Relaxed structures: In0.125Ga0.875As/AlAs0.3125P0.6875 on GaAs(001)

Each layer is strained to the substrate's lattice, and an alloy is one quasirandom cell.

A superlattice of the two layers (Al24As33Ga20In4P15), relaxed in r2SCAN:
96
Lattice="7.9917 0 0 0 7.9917 0 0 0 33.4539" pbc="T T T"
Ga 3.971 0.027 0.707
Ga 3.986 3.975 0.73
In 0.027 7.979 0.735
Ga 0.011 4.013 0.757
As 5.988 4.081 2.119
As 2.005 3.991 2.195
As 5.893 7.906 2.173
As 2.098 0.012 2.271
Ga 2.024 5.982 3.641
Ga 5.965 5.982 3.636
Ga 2.016 2.017 3.66
In 5.983 2.011 3.651
As 7.99 5.996 5.041
As 0.091 1.997 5.144
As 3.996 5.982 5.085
As 3.909 2.005 5.169
Ga 0.015 4.018 6.505
Ga 3.983 4.011 6.516
Ga 0.014 7.971 6.509
Ga 3.981 7.973 6.521
As 2.009 4.012 7.922
As 5.983 3.998 7.9
As 1.996 7.977 7.943
As 5.995 7.99 7.922
Ga 2.012 2.011 9.329
Ga 5.979 2.011 9.33
Ga 2.011 5.983 9.331
Ga 5.976 5.981 9.33
As 0.002 2.083 10.704
As 0.01 5.913 10.684
As 3.993 1.993 10.784
As 3.979 5.998 10.763
Ga 0.026 4.012 12.181
Ga 3.978 4.01 12.186
In 0.02 7.982 12.213
Ga 3.977 7.975 12.207
As 5.999 4.083 13.545
As 2.001 3.998 13.65
As 5.898 7.897 13.669
As 2.092 0.004 13.752
Ga 2.022 2.025 15.121
In 5.979 2.034 15.107
Ga 2.015 5.972 15.119
Ga 5.981 5.951 15.1
As 4.005 5.955 16.546
As 7.986 5.976 16.525
As 0.092 2.012 16.6
As 3.912 2.028 16.64
Al 4.02 7.968 17.937
Al 7.971 7.981 17.943
Al 0.017 4.004 17.998
Al 3.983 4.013 18.024
P 5.99 0.005 19.272
P 1.999 4.006 19.347
P 5.997 3.99 19.308
As 2.005 7.975 19.325
Al 5.956 1.986 20.628
Al 5.994 6.004 20.598
Al 2.041 2.033 20.686
Al 1.999 5.953 20.691
P 4.016 1.994 22.025
As 7.975 1.992 22.022
As 4.024 5.997 22.043
As 7.965 5.998 22.043
Al 4.003 0.044 23.413
Al 7.986 0.006 23.447
Al 4.049 3.951 23.387
Al 7.938 3.989 23.421
P 2.003 0.007 24.745
P 5.989 0.008 24.75
As 2.004 3.989 24.752
P 5.986 3.987 24.762
Al 1.994 1.952 26.113
Al 5.996 1.995 26.069
Al 2 6.041 26.104
Al 5.99 5.996 26.061
P 4.012 1.986 27.384
P 7.973 1.993 27.402
P 4.011 6.006 27.389
P 7.975 5.999 27.407
Al 4.048 0.004 28.702
Al 7.935 0.01 28.721
Al 4.001 3.992 28.675
Al 7.982 3.986 28.723
P 2.025 3.976 29.997
P 5.962 3.985 30.021
As 2.006 0.02 30.053
P 5.981 0.012 30.086
Al 2.017 5.93 31.335
Al 5.967 5.97 31.347
Al 5.929 2.025 31.396
Al 2.06 2.063 31.416
As 7.987 2.105 32.716
As 0.01 5.89 32.68
P 3.997 2.014 32.811
As 3.976 5.984 32.774
